Relaxed surfaces of MgPdTeO6 (P321)

Miller indices refer to the conventional cell with roughly a = 8.7 Å, c = 4.6 Å. A slab's termination, or an adsorbate's site, needn't be the most stable one. Unless it was free, the lattice is the bulk crystal's, which may come from another functional.

A (01-11) slab (9 Mg, 54 O, 9 Pd and 9 Te atoms), relaxed in r2SCAN with the first 33 atoms held:
81
Lattice="8.6247 0 0 -4.3124 8.7107 0 0 0 25.8016" pbc="T T F"
O 3.016 7.001 10.686
O 7.157 2.261 10.822
Pd 1.528 0.037 10.948
O -2.824 6.716 10.857
O 1.318 2.038 10.956
O 4.12 2.127 11.003
Mg 2.623 3.459 11.508
O 4.12 4.79 12.013
O 1.318 4.88 12.06
Pd 1.528 6.881 12.068
O 5.801 0.202 12.158
O -1.468 4.657 12.194
O -1.296 8.627 12.33
O 0.072 0.047 12.363
Te 4.312 1.297 12.744
Mg 7.313 1.511 12.677
O 5.674 2.596 13.218
O 2.878 2.488 13.282
O 0.15 2.7 13.368
Te 0 4.612 13.429
Pd 5.569 4.612 13.429
O 0.15 6.524 13.491
O -2.951 6.628 13.641
O 2.878 6.736 13.577
Te 4.312 7.927 14.115
Mg -1.312 7.713 14.182
O 4.385 0.466 14.496
O 7.328 0.596 14.529
O 1.488 0.311 14.701
O -1.468 4.567 14.665
Pd 1.528 2.343 14.791
O 1.318 4.344 14.799
O 4.12 4.433 14.846
O 3.761 0.142 7.058
Mg 2.707 1.608 7.923
O 1.589 7.018 7.975
O 1.142 2.696 8.12
O 7.104 2.402 8.324
O 4.264 2.665 8.309
O -0.709 6.159 8.442
O 4.311 6.463 8.578
Te -0.012 7.974 8.564
Mg 3.057 7.959 8.89
Pd 1.075 5.38 9.036
O 5.665 0.417 9.281
O 2.798 0.132 9.407
O 0.194 0.396 9.473
Te -0.022 2.313 9.525
Pd 5.588 2.379 9.589
O 2.769 4.496 9.742
O 5.69 4.366 9.782
O 0.025 4.12 10.045
Te 4.307 5.631 10.219
Mg -1.373 5.479 10.356
O 0.363 6.754 10.456
Mg 2.595 5.785 15.337
O 4.149 7.08 15.84
Pd 5.837 0.476 15.958
O 5.793 2.507 16.04
O 1.306 7.192 16.029
O 0.091 2.402 16.136
O -1.369 7.024 16.114
O 2.94 2.249 16.173
Mg -1.356 3.83 16.549
Te 4.286 3.605 16.621
O 2.934 4.918 17.126
O 5.677 4.918 17.114
O 0.08 5.051 17.172
Pd -2.996 6.92 17.195
O 7.237 0.236 17.396
O 4.524 0.155 17.507
Te 0.048 6.949 17.487
O 1.299 0.167 17.74
Te -0.068 1.536 17.785
Mg 3.004 1.346 17.988
O 4.203 2.877 18.318
O -1.175 2.843 18.42
Pd 1.45 4.475 18.496
O 1.451 2.447 18.636
O -1.538 6.922 18.575
O 1.309 6.413 18.83

A (10-10) slab (6 Mg, 36 O, 6 Pd and 6 Te atoms), relaxed in r2SCAN:
54
Lattice="4.4818 0 0 0 8.6247 0 0 0 28.7093" pbc="T T F"
O 1.7 1.417 7.122
O 1.215 4.563 7.198
O 1.063 7.405 7.172
Pd 0.156 5.861 8.021
Te 2.12 0 8.206
Mg 2.167 3.098 8.161
O 3.228 7.234 8.827
O 3.515 4.414 8.931
O 3.34 1.361 8.979
O 1.063 5.618 9.741
O 1.093 8.449 9.785
O 1.039 2.808 9.884
Pd 4.466 1.255 10.626
Te 4.463 4.26 10.591
Mg 2.276 6.945 10.636
O 3.431 2.82 11.295
O 3.444 5.601 11.516
O 3.35 8.436 11.512
O 1.026 4.427 12.2
O 1.219 1.349 12.272
O 1.223 7.176 12.363
Mg 2.232 2.979 12.899
Te 2.286 8.617 13.125
Pd 4.48 5.817 13.242
O 3.362 1.472 13.775
O 3.259 4.363 13.963
O 3.366 7.312 14.07
O 1.116 3 14.639
O 1.222 0.051 14.746
O 1.12 5.784 14.935
Pd 0.001 1.504 15.467
Te 2.196 4.305 15.585
Mg 2.25 7.291 15.811
O 3.258 2.864 16.346
O 3.263 5.661 16.437
O 3.456 0.115 16.509
O 1.037 1.288 17.193
O 1.131 4.124 17.197
O 1.051 7.133 17.415
Mg 2.206 2.633 18.074
Pd 0.016 5.568 18.084
Te 0.019 8.573 18.118
O 3.443 7.12 18.825
O 3.389 4.136 18.924
O 3.419 1.306 18.969
O 1.141 5.674 19.731
O 0.967 0.101 19.779
O 1.254 2.921 19.882
Te 2.361 4.313 20.504
Mg 2.315 7.41 20.549
Pd 4.326 1.549 20.689
O 3.267 0.251 21.511
O 3.419 3.092 21.537
O 2.781 5.729 21.588

A (01-11) slab (9 Mg, 54 O, 9 Pd and 9 Te atoms), relaxed in r2SCAN with the first 27 atoms held:
81
Lattice="8.6247 0 0 -4.3124 8.7107 0 0 0 25.3443" pbc="T T F"
O 4.12 4.79 11.003
O 5.801 0.202 11.149
O 1.318 4.88 11.051
Pd 1.528 6.881 11.058
O -1.468 4.657 11.184
O -1.296 8.627 11.32
O 0.072 0.047 11.354
Te 4.312 1.297 11.734
Mg 7.313 1.511 11.667
O 5.674 2.596 12.208
O 2.878 2.488 12.273
O 0.15 2.7 12.359
Te 0 4.612 12.42
Pd 5.569 4.612 12.42
O 0.15 6.524 12.481
O -2.951 6.628 12.631
O 2.878 6.736 12.567
Te 4.312 7.927 13.105
Mg -1.312 7.713 13.173
O 4.385 0.466 13.486
O 7.328 0.596 13.52
O 1.488 0.311 13.691
O -1.468 4.567 13.655
Pd 1.528 2.343 13.781
O 1.318 4.344 13.789
O 4.12 4.433 13.836
Mg 2.623 5.765 14.341
O 1.219 2.822 7.051
O 1.46 6.76 7.243
O 7.091 2.313 7.252
O 4.216 2.428 7.323
Pd 1.407 4.727 7.409
O -1.148 6.362 7.433
O 4.204 6.353 7.531
Mg 3.012 7.875 7.856
Te -0.057 7.697 8.059
O 5.639 0.321 8.167
O 0.208 0.345 8.36
O 2.908 0.263 8.449
Te -0.016 2.253 8.438
Pd 5.556 2.301 8.546
O 0.081 4.164 8.748
O 2.882 4.328 8.715
O 5.662 4.298 8.758
Te 4.295 5.617 9.218
Mg -1.368 5.395 9.298
O 0.092 6.826 9.716
O 2.941 6.968 9.681
O 1.329 2.016 9.818
O 7.222 2.184 9.758
O -2.833 6.707 9.811
Pd 1.53 0.031 9.889
O 4.14 2.138 10.023
Mg 2.59 3.423 10.506
Pd 5.83 0.521 14.945
O 4.138 7.109 14.901
O 5.782 2.542 15.022
O -1.343 7.03 15.048
O 2.935 2.332 15.192
O 0.1 2.395 15.156
O 1.459 7.208 15.157
Mg -1.345 3.835 15.549
Te 4.305 3.678 15.646
O 2.945 5.007 16.149
O 5.714 4.959 16.111
O 0.068 5.061 16.186
Pd -2.967 6.97 16.331
O 7.209 0.32 16.444
Te -0.042 6.958 16.415
O 4.507 0.168 16.468
O 1.391 0.256 16.616
Mg 2.916 7.054 16.722
Te -0.006 1.567 16.831
Mg 3.047 1.407 16.997
O 4.228 2.924 17.323
O -1.162 2.842 17.433
Pd 1.39 4.504 17.605
O -1.486 6.974 17.641
O 1.472 2.497 17.697
O 1.292 6.503 17.777
O 4.46 6.942 17.788

A (10-11) slab (9 Mg, 54 O, 9 Pd and 9 Te atoms), relaxed in r2SCAN with the first 34 atoms held:
81
Lattice="8.6247 0 0 4.3124 8.7107 0 0 0 25.9347" pbc="T T F"
O 8.475 1.46 10.84
O 2.951 1.544 11.003
Mg 6.002 3.459 11.046
O 5.746 5.481 11.024
O 5.746 1.436 11.068
O 2.951 5.374 11.089
O 8.475 5.458 11.251
Pd 7.097 6.881 11.606
Mg 1.312 1.511 12.215
O 5.609 8.157 12.15
O 11.449 7.871 12.321
O 8.552 8.125 12.281
Te 4.312 1.351 12.372
O 10.093 3.501 12.426
O 4.505 3.278 12.458
O 7.307 3.278 12.559
Pd 3.055 4.612 12.967
Te 8.625 4.612 12.967
O 7.307 5.946 13.375
O 10.093 5.723 13.509
O 4.505 5.946 13.476
O 2.824 1.353 13.613
Te 4.312 7.873 13.563
O 8.552 1.099 13.654
Mg 9.936 7.713 13.72
O 5.609 1.067 13.785
Pd 7.097 2.343 14.329
O 8.475 3.766 14.683
O 2.951 3.85 14.846
O 5.746 3.742 14.911
Mg 6.002 5.765 14.889
O 11.576 7.68 14.932
O 5.746 7.787 14.867
O 8.475 7.764 15.094
O 5.828 3.381 7.069
O 9.897 8.213 7.094
O 7.16 7.886 7.202
Mg 5.906 1.432 7.369
O 8.398 3.145 7.388
Pd 7.046 4.537 7.861
O 5.59 5.856 8.31
O 8.587 5.841 8.363
Te 8.6 7.788 8.356
O 1.509 1.237 8.518
O 2.875 5.391 8.518
Mg 5.682 7.922 8.45
O 4.363 1.103 8.559
O 7.336 0.966 8.675
Te 8.661 2.312 9.091
Pd 3.043 2.35 9.23
O 7.344 3.666 9.571
O 10.035 3.444 9.732
O 4.555 3.594 9.657
Te 4.276 5.546 9.698
O 4.197 7.514 9.73
Mg 9.942 5.454 9.806
O 9.924 7.525 9.824
O 7.181 7.734 9.8
Pd 7.089 0.037 10.447
Pd 2.81 0.454 15.485
O 7.062 1.44 16.095
Mg 9.968 3.807 16.125
O 1.353 1.685 16.176
O 4.224 1.693 16.198
Te 4.279 3.659 16.237
O 4.573 5.606 16.346
O 7.349 5.62 16.32
O 10.031 5.817 16.291
Pd 11.669 6.893 16.755
Te 8.604 6.958 16.897
Te 8.484 1.305 17.326
O 4.507 8.133 17.336
O 7.331 8.341 17.277
O 2.885 3.782 17.431
O 10.119 7.99 17.496
Mg 5.627 1.281 17.58
O 8.67 3.243 17.587
O 5.595 3.319 17.65
Pd 7.14 4.552 17.973
O 8.319 6 18.553
O 7.302 1.259 18.735

A (11-21) slab (12 Mg, 72 O, 12 Pd and 12 Te atoms), relaxed in r2SCAN with the first 44 atoms held:
108
Lattice="9.7197 0 0 -1.76 9.559 0 0 0 26.5673" pbc="T T F"
Te -0.751 6.88 10.992
Te 6.951 0.565 11.064
O 8.648 4.978 11.187
O 2.411 1.842 11.251
O 4.631 8.289 11.353
Pd 6.844 4.084 11.481
Pd 2.778 7.471 11.481
Pd 0.711 0.854 11.676
O 1.017 6.481 11.685
O 4.958 3.441 11.755
O 8.592 0.024 11.942
Mg 4.264 1.57 11.973
Mg 0.772 4.477 11.973
Mg 6.33 7.602 12.246
O 1.975 9.157 12.288
O 0.074 2.621 12.446
O 5.913 5.642 12.351
Te 4.133 4.964 12.582
O 6.121 1.086 12.737
O 8.256 7.187 12.77
O 2.486 4.039 12.921
O 3.442 6.646 13.192
O 7.314 3.524 13.375
O 1.264 0.139 13.499
O -0.041 4.838 13.838
O 3.507 1.68 13.863
O 5.589 8.171 14.021
Te 1.316 9.362 14.099
Te 9.017 3.047 14.172
O 0.995 7.46 14.295
O 4.478 4.324 14.358
O 8.458 1.212 14.46
Pd 6.604 0.394 14.589
Pd -0.809 6.566 14.589
Pd 2.778 3.336 14.784
O 3.084 8.963 14.792
O 7.024 5.922 14.863
O 0.939 2.506 15.049
Mg 6.33 4.052 15.081
Mg 2.839 6.959 15.081
Mg 0.437 0.525 15.353
O 5.801 2.08 15.395
O 7.98 8.124 15.458
O 2.141 5.103 15.553
O 1.436 8.021 7.132
O 5.168 4.59 7.224
O 3.773 9.423 7.601
O 7.353 6.247 7.662
O 1.367 3.222 7.786
O 6.644 2.464 7.978
Te 6.808 4.445 8.008
O 8.032 8.899 7.952
Te 2.957 7.751 8.113
O 8.644 3.912 8.244
O 2.501 5.814 8.221
Pd 4.804 1.542 8.392
Pd 0.683 4.972 8.447
O 2.847 0.92 8.502
O 4.643 7.029 8.557
Pd 6.626 7.896 8.608
Mg 0.169 8.642 8.607
Mg 8.423 1.922 8.809
Mg 4.17 5.081 9.031
O 3.831 3.12 9.204
O -0.131 6.675 9.183
O 7.697 0.123 9.339
Te 2.062 2.424 9.397
O 6.121 4.686 9.736
O 2.176 8.216 9.749
O 0.403 1.535 9.789
O 1.418 4.12 10.094
O 5.237 1.01 10.304
O 7.107 7.155 10.384
O 7.594 2.365 10.68
O -0.389 8.762 10.683
O 3.55 5.704 10.891
Te 6.219 7.454 15.682
O 8.188 3.568 15.83
O 2.347 0.13 15.867
O 4.589 6.454 15.941
O 5.48 9.1 16.325
O -0.351 6.049 16.423
O 3.347 2.631 16.563
O 5.611 4.165 16.972
O 2.049 7.34 16.957
O 9.469 1.101 17.092
Te 5.174 2.288 17.283
Te 1.329 5.561 17.291
O 6.501 6.834 17.487
O 4.834 0.348 17.591
O 0.816 3.69 17.575
Pd 8.69 2.912 17.698
Pd 1.218 9.05 17.737
Pd 4.736 5.877 17.815
O 6.946 1.834 17.966
Mg 8.347 6.404 18.143
O 2.96 5.015 18.197
O -0.664 8.387 18.173
Mg 4.943 9.257 18.287
Mg 2.537 2.975 18.399
O 7.947 4.45 18.456
Te 0.216 0.441 18.765
O 2.089 1.004 18.796
O 4.264 7.377 18.782
O 4.406 2.67 18.919
O 0.445 6.028 18.858
O 6.724 9.05 19.348
O -0.321 2.156 19.442
